Relaxed structures: Cd3Sc3As3SeS2

In Cd3Sc3As3SeS2, every As atom was replaced by P, Sb or Bi. Each began in the structure of Cd3Sc3As3SeS2, and the atoms and the lattice relaxed within its symmetry.

Cd3Sc3As3SeS2 (Cm), relaxed in HSE06 (our DFT code):
{"group": "Cm", "cell": {"a": 7.412, "b": 12.846, "c": 7.369, "beta": 109.57}, "sites": [["As", "2a", 0.1256, 0, 0.3818], ["As", "4b", 0.1282, 0.3314, 0.3818], ["Cd", "2a", 0.0103, 0, 0.0061], ["Cd", "4b", 0.4977, 0.1723, 0.0059], ["S", "4b", 0.1226, 0.1662, 0.8669], ["Sc", "2a", 0.4988, 0, 0.4946], ["Sc", "4b", 0.0031, 0.1664, 0.5096], ["Se", "2a", 0.1217, 0.5, 0.8677]]}

Cd3Sc3As3SeS2 (Cm), relaxed in PBEsol (GPAW):
{"group": "Cm", "cell": {"a": 7.318, "b": 12.683, "c": 7.308, "beta": 109.47}, "sites": [["As", "2a", 0.124, 0, 0.3797], ["As", "4b", 0.1281, 0.3312, 0.38], ["Cd", "2a", 0.0103, 0, 0.0049], ["Cd", "4b", 0.4972, 0.1723, 0.005], ["S", "4b", 0.1235, 0.1662, 0.8695], ["Sc", "2a", 0.4987, 0, 0.4945], ["Sc", "4b", 0.0037, 0.1664, 0.5112], ["Se", "2a", 0.1218, 0.5, 0.8683]]}

Cd3Sc3As3SeS2 (Cm), relaxed in rVV10+SOC (our DFT code):
{"group": "Cm", "cell": {"a": 7.465, "b": 12.935, "c": 7.415, "beta": 109.6}, "sites": [["As", "2a", 0.1259, 0, 0.3837], ["As", "4b", 0.129, 0.3313, 0.3839], ["Cd", "2a", 0.011, 0, 0.0067], ["Cd", "4b", 0.4977, 0.1725, 0.0068], ["S", "4b", 0.1221, 0.1662, 0.8651], ["Sc", "2a", 0.4982, 0, 0.4929], ["Sc", "4b", 0.003, 0.1664, 0.5092], ["Se", "2a", 0.1208, 0.5, 0.8654]]}

Cd3Sc3As3SeS2 (Cm), relaxed in BEEF-vdW (VASP):
{"group": "Cm", "cell": {"a": 7.505, "b": 13.002, "c": 7.454, "beta": 109.63}, "sites": [["As", "2a", 0.3737, 0.5, 0.6154], ["As", "4b", 0.3706, 0.1687, 0.615], ["Cd", "2a", 0.4894, 0.5, 0.9924], ["Cd", "4b", 0.0016, 0.3276, 0.9922], ["S", "4b", 0.3784, 0.3338, 0.1364], ["Sc", "2a", 0.0021, 0.5, 0.5077], ["Sc", "4b", 0.497, 0.3336, 0.4909], ["Se", "2a", 0.38, 0, 0.1366]]}

Cd3Sc3As3SeS2 (Cm), relaxed in r2SCAN+SOC (our DFT code):
{"group": "Cm", "cell": {"a": 7.394, "b": 12.812, "c": 7.365, "beta": 109.54}, "sites": [["As", "2a", 0.3746, 0.5, 0.6186], ["As", "4b", 0.3719, 0.1686, 0.6185], ["Cd", "2a", 0.4892, 0.5, 0.9933], ["Cd", "4b", 0.0022, 0.3277, 0.9933], ["S", "4b", 0.3774, 0.3338, 0.133], ["Sc", "2a", 0.0013, 0.5, 0.5055], ["Sc", "4b", 0.4971, 0.3336, 0.491], ["Se", "2a", 0.3783, 0, 0.1322]]}

Cd3Sc3As3SeS2 (Cm), relaxed in PBE0 (our DFT code):
{"group": "Cm", "cell": {"a": 7.408, "b": 12.84, "c": 7.362, "beta": 109.57}, "sites": [["As", "2a", 0.3745, 0.5, 0.6182], ["As", "4b", 0.3718, 0.1686, 0.6181], ["Cd", "2a", 0.4897, 0.5, 0.994], ["Cd", "4b", 0.0023, 0.3277, 0.9941], ["S", "4b", 0.3774, 0.3338, 0.1329], ["Sc", "2a", 0.0013, 0.5, 0.5056], ["Sc", "4b", 0.4969, 0.3336, 0.4904], ["Se", "2a", 0.3783, 0, 0.1322]]}

Cd3Sc3P3SeS2 (Cm), relaxed in PBEsol (GPAW):
{"group": "Cm", "cell": {"a": 7.202, "b": 12.484, "c": 7.187, "beta": 109.47}, "sites": [["Cd", "2a", 0.4875, 0.5, 0.9867], ["Cd", "4b", 0.4998, 0.1723, 0.9865], ["P", "2a", 0.3748, 0.5, 0.6179], ["P", "4b", 0.3712, 0.1688, 0.6176], ["S", "4b", 0.3772, 0.3338, 0.1326], ["Sc", "2a", 0.0043, 0.5, 0.5147], ["Sc", "4b", 0.499, 0.3336, 0.497], ["Se", "2a", 0.3794, 0, 0.1347]]}

Cd3Sc3P3SeS2 (Cm), relaxed in r2SCAN (our DFT code):
{"group": "Cm", "cell": {"a": 7.269, "b": 12.597, "c": 7.264, "beta": 109.45}, "sites": [["Cd", "2a", 0.4869, 0.5, 0.9854], ["Cd", "4b", 0.4995, 0.1724, 0.9854], ["P", "2a", 0.3739, 0.5, 0.6173], ["P", "4b", 0.3715, 0.1686, 0.6171], ["S", "4b", 0.3779, 0.3338, 0.1348], ["Sc", "2a", 0.0038, 0.5, 0.5131], ["Sc", "4b", 0.4994, 0.3336, 0.4979], ["Se", "2a", 0.3793, 0, 0.1349]]}

Cd3Sc3P3SeS2 (Cm), relaxed in rVV10+SOC (our DFT code):
{"group": "Cm", "cell": {"a": 7.321, "b": 12.689, "c": 7.295, "beta": 109.51}, "sites": [["Cd", "2a", 0.0135, 0, 0.0156], ["Cd", "4b", 0.0009, 0.3275, 0.0157], ["P", "2a", 0.1268, 0, 0.3855], ["P", "4b", 0.1295, 0.3313, 0.3857], ["S", "4b", 0.1214, 0.1662, 0.863], ["Sc", "2a", 0.4953, 0, 0.4841], ["Sc", "4b", 0.0003, 0.1664, 0.5011], ["Se", "2a", 0.1197, 0.5, 0.8625]]}

Cd3Sc3P3SeS2 (Cm), relaxed in BEEF-vdW (VASP):
{"group": "Cm", "cell": {"a": 7.348, "b": 12.736, "c": 7.327, "beta": 109.5}, "sites": [["Cd", "2a", 0.0134, 0, 0.0162], ["Cd", "4b", 0.0012, 0.3275, 0.0164], ["P", "2a", 0.1274, 0, 0.3862], ["P", "4b", 0.1297, 0.3313, 0.3865], ["S", "4b", 0.1209, 0.1661, 0.8616], ["Sc", "2a", 0.4954, 0, 0.4843], ["Sc", "4b", 0.0003, 0.1664, 0.5008], ["Se", "2a", 0.1193, 0.5, 0.8615]]}

Cd3Sc3P3SeS2 (Cm), relaxed in LDA (CP2K):
{"group": "Cm", "cell": {"a": 7.164, "b": 12.416, "c": 7.133, "beta": 109.52}, "sites": [["Cd", "2a", 0.4883, 0.5, 0.9865], ["Cd", "4b", 0.4993, 0.1717, 0.9863], ["P", "2a", 0.3741, 0.5, 0.616], ["P", "4b", 0.3707, 0.1687, 0.6157], ["S", "4b", 0.3776, 0.3338, 0.134], ["Sc", "2a", 0.0046, 0.5, 0.5155], ["Sc", "4b", 0.4993, 0.3336, 0.4977], ["Se", "2a", 0.3796, 0, 0.1358]]}

Cd3Sc3Sb3SeS2 (Cm), relaxed in PBEsol (GPAW):
{"group": "Cm", "cell": {"a": 7.511, "b": 13.017, "c": 7.706, "beta": 108.96}, "sites": [["Cd", "2a", 0.4937, 0.5, 0.0093], ["Cd", "4b", 0.0081, 0.3277, 0.0091], ["S", "4b", 0.3755, 0.3337, 0.1269], ["Sb", "2a", 0.3819, 0.5, 0.6341], ["Sb", "4b", 0.3756, 0.169, 0.6337], ["Sc", "2a", 0.4933, 0, 0.4804], ["Sc", "4b", 0.4882, 0.3335, 0.4655], ["Se", "2a", 0.3766, 0, 0.127]]}

Cd3Sc3Sb3SeS2 (Cm), relaxed in r2SCAN (our DFT code):
{"group": "Cm", "cell": {"a": 7.658, "b": 13.275, "c": 7.735, "beta": 109.25}, "sites": [["Cd", "2a", 0.4934, 0.5, 0.008], ["Cd", "4b", 0.0074, 0.3277, 0.0082], ["S", "4b", 0.3763, 0.3337, 0.1296], ["Sb", "2a", 0.3793, 0.5, 0.6299], ["Sb", "4b", 0.3753, 0.1688, 0.6299], ["Sc", "2a", 0.4936, 0, 0.4822], ["Sc", "4b", 0.4897, 0.3336, 0.4689], ["Se", "2a", 0.3766, 0, 0.128]]}

Cd3Sc3Sb3SeS2 (Cm), relaxed in BEEF-vdW (VASP):
{"group": "Cm", "cell": {"a": 7.795, "b": 13.509, "c": 7.82, "beta": 109.38}, "sites": [["Cd", "2a", 0.4932, 0.5, 0.0066], ["Cd", "4b", 0.0066, 0.3276, 0.0067], ["S", "4b", 0.3774, 0.3338, 0.1335], ["Sb", "2a", 0.3781, 0.5, 0.6263], ["Sb", "4b", 0.3742, 0.1691, 0.6261], ["Sc", "2a", 0.4944, 0, 0.4845], ["Sc", "4b", 0.4902, 0.3337, 0.4694], ["Se", "2a", 0.3781, 0, 0.1323]]}

Cd3Sc3Sb3SeS2 (Cm), relaxed in PBE0 (our DFT code):
{"group": "Cm", "cell": {"a": 7.676, "b": 13.307, "c": 7.721, "beta": 109.32}, "sites": [["Cd", "2a", 0.0061, 0, 0.9918], ["Cd", "4b", 0.4927, 0.1722, 0.9917], ["S", "4b", 0.1236, 0.1662, 0.8701], ["Sb", "2a", 0.1209, 0, 0.3709], ["Sb", "4b", 0.125, 0.3311, 0.3709], ["Sc", "2a", 0.0062, 0.5, 0.5169], ["Sc", "4b", 0.0102, 0.1664, 0.531], ["Se", "2a", 0.1232, 0.5, 0.8716]]}

Cd3Sc3Sb3SeS2 (Cm), relaxed in LDA (CP2K):
{"group": "Cm", "cell": {"a": 7.472, "b": 12.956, "c": 7.638, "beta": 109.0}, "sites": [["Cd", "2a", 0.0055, 0, 0.9908], ["Cd", "4b", 0.4925, 0.172, 0.9911], ["S", "4b", 0.1242, 0.1663, 0.8719], ["Sb", "2a", 0.1189, 0, 0.3678], ["Sb", "4b", 0.1247, 0.331, 0.3683], ["Sc", "2a", 0.0064, 0.5, 0.5185], ["Sc", "4b", 0.0113, 0.1665, 0.5335], ["Se", "2a", 0.1232, 0.5, 0.872]]}

Cd3Sc3Bi3SeS2 (Cm), relaxed in PBEsol (GPAW):
{"group": "Cm", "cell": {"a": 7.579, "b": 13.155, "c": 7.806, "beta": 108.83}, "sites": [["Bi", "2a", 0.3839, 0.5, 0.6359], ["Bi", "4b", 0.3755, 0.1683, 0.6351], ["Cd", "2a", 0.4955, 0.5, 0.016], ["Cd", "4b", 0.0104, 0.3277, 0.0154], ["S", "4b", 0.3751, 0.3336, 0.1254], ["Sc", "2a", 0.492, 0, 0.4736], ["Sc", "4b", 0.4856, 0.333, 0.4597], ["Se", "2a", 0.3758, 0, 0.1245]]}

Cd3Sc3Bi3SeS2 (Cm), relaxed in r2SCAN (our DFT code):
{"group": "Cm", "cell": {"a": 7.738, "b": 13.405, "c": 7.822, "beta": 109.25}, "sites": [["Bi", "2a", 0.1202, 0, 0.3693], ["Bi", "4b", 0.1247, 0.3315, 0.3694], ["Cd", "2a", 0.0051, 0, 0.9865], ["Cd", "4b", 0.4905, 0.1723, 0.9863], ["S", "4b", 0.124, 0.1663, 0.8714], ["Sc", "2a", 0.0079, 0.5, 0.5234], ["Sc", "4b", 0.0119, 0.1665, 0.5357], ["Se", "2a", 0.1241, 0.5, 0.8739]]}

Cd3Sc3Bi3SeS2 (Cm), relaxed in BEEF-vdW (VASP):
{"group": "Cm", "cell": {"a": 7.907, "b": 13.695, "c": 7.928, "beta": 109.4}, "sites": [["Bi", "2a", 0.1216, 0, 0.3732], ["Bi", "4b", 0.1256, 0.3313, 0.373], ["Cd", "2a", 0.0053, 0, 0.9873], ["Cd", "4b", 0.491, 0.1724, 0.9868], ["S", "4b", 0.1227, 0.1662, 0.8671], ["Sc", "2a", 0.0078, 0.5, 0.5225], ["Sc", "4b", 0.0117, 0.1665, 0.536], ["Se", "2a", 0.1228, 0.5, 0.8699]]}

Cd3Sc3Bi3SeS2 (Cm), relaxed in LDA (CP2K):
{"group": "Cm", "cell": {"a": 7.551, "b": 13.079, "c": 7.715, "beta": 109.06}, "sites": [["Bi", "2a", 0.3821, 0.5, 0.6328], ["Bi", "4b", 0.3754, 0.1685, 0.6323], ["Cd", "2a", 0.4957, 0.5, 0.0153], ["Cd", "4b", 0.0095, 0.3281, 0.0151], ["S", "4b", 0.3752, 0.3336, 0.1267], ["Sc", "2a", 0.4926, 0, 0.4757], ["Sc", "4b", 0.4871, 0.3332, 0.4619], ["Se", "2a", 0.3757, 0, 0.1254]]}

Cd3Sc3Sb3SeS2 (Cm), held on the lattice of Cd3Sc3As3SeS2, relaxed in HSE06 (our DFT code):
{"group": "Cm", "cell": {"a": 7.413, "b": 12.846, "c": 7.369, "beta": 109.57}, "sites": [["Cd", "2a", 0.0707, 0, 0.0903], ["Cd", "4b", 0.2388, 0.3321, 0.85], ["S", "4b", 0.4177, 0.329, 0.214], ["Sb", "2a", 0.402, 0.5, 0.6752], ["Sb", "4b", 0.3423, 0.1693, 0.6604], ["Sc", "2a", 0.4884, 0, 0.5627], ["Sc", "4b", 0.1609, 0.3153, 0.3697], ["Se", "2a", 0.4598, 0, 0.2047]]}

Cd3Sc3Sb3SeS2 (Cm), held on the lattice of Cd3Sc3As3SeS2, relaxed in PBEsol (GPAW):
{"group": "Cm", "cell": {"a": 7.318, "b": 12.683, "c": 7.308, "beta": 109.48}, "sites": [["Cd", "2a", 0.4241, 0.5, 0.9079], ["Cd", "4b", 0.2685, 0.1638, 0.153], ["S", "4b", 0.0777, 0.1692, 0.7874], ["Sb", "2a", 0.0891, 0, 0.3245], ["Sb", "4b", 0.172, 0.3373, 0.3304], ["Sc", "2a", 0.0106, 0.5, 0.4452], ["Sc", "4b", 0.3329, 0.1861, 0.6289], ["Se", "2a", 0.0336, 0.5, 0.8018]]}

Cd3Sc3Sb3SeS2 (Cm), held on the lattice of Cd3Sc3As3SeS2, relaxed in r2SCAN (our DFT code):
{"group": "Cm", "cell": {"a": 7.395, "b": 12.815, "c": 7.365, "beta": 109.53}, "sites": [["Cd", "2a", 0.0737, 0, 0.0884], ["Cd", "4b", 0.2338, 0.3336, 0.8497], ["S", "4b", 0.4217, 0.3292, 0.2127], ["Sb", "2a", 0.4008, 0.5, 0.6755], ["Sb", "4b", 0.3368, 0.1673, 0.6659], ["Sc", "2a", 0.4854, 0, 0.5583], ["Sc", "4b", 0.1667, 0.315, 0.3704], ["Se", "2a", 0.4625, 0, 0.2018]]}

Cd3Sc3Sb3SeS2 (Cm), held on the lattice of Cd3Sc3As3SeS2, relaxed in rVV10+SOC (our DFT code):
{"group": "Cm", "cell": {"a": 7.464, "b": 12.935, "c": 7.415, "beta": 109.59}, "sites": [["Cd", "2a", 0.4207, 0.5, 0.9097], ["Cd", "4b", 0.2731, 0.1658, 0.1542], ["S", "4b", 0.0779, 0.1726, 0.7855], ["Sb", "2a", 0.0876, 0, 0.3243], ["Sb", "4b", 0.1767, 0.3399, 0.3318], ["Sc", "2a", 0.0067, 0.5, 0.4429], ["Sc", "4b", 0.3307, 0.187, 0.6301], ["Se", "2a", 0.0278, 0.5, 0.7988]]}

Cd3Sc3Sb3SeS2 (Cm), held on the lattice of Cd3Sc3As3SeS2, relaxed in BEEF-vdW (VASP):
{"group": "Cm", "cell": {"a": 7.504, "b": 13.004, "c": 7.453, "beta": 109.59}, "sites": [["Cd", "2a", 0.4234, 0.5, 0.9099], ["Cd", "4b", 0.2657, 0.1671, 0.1535], ["S", "4b", 0.0851, 0.1731, 0.784], ["Sb", "2a", 0.0883, 0, 0.3236], ["Sb", "4b", 0.167, 0.3367, 0.3383], ["Sc", "2a", 0.0028, 0.5, 0.4386], ["Sc", "4b", 0.3395, 0.1879, 0.6309], ["Se", "2a", 0.0305, 0.5, 0.7936]]}

Cd3Sc3Sb3SeS2 (Cm), held on the lattice of Cd3Sc3As3SeS2, relaxed in LDA (CP2K):
{"group": "Cm", "cell": {"a": 7.276, "b": 12.608, "c": 7.247, "beta": 109.54}, "sites": [["Cd", "2a", 0.0802, 0, 0.0936], ["Cd", "4b", 0.2272, 0.3352, 0.8451], ["S", "4b", 0.4236, 0.3292, 0.2137], ["Sb", "2a", 0.4119, 0.5, 0.6768], ["Sb", "4b", 0.3222, 0.16, 0.6691], ["Sc", "2a", 0.4914, 0, 0.5545], ["Sc", "4b", 0.1696, 0.314, 0.371], ["Se", "2a", 0.4716, 0, 0.1985]]}
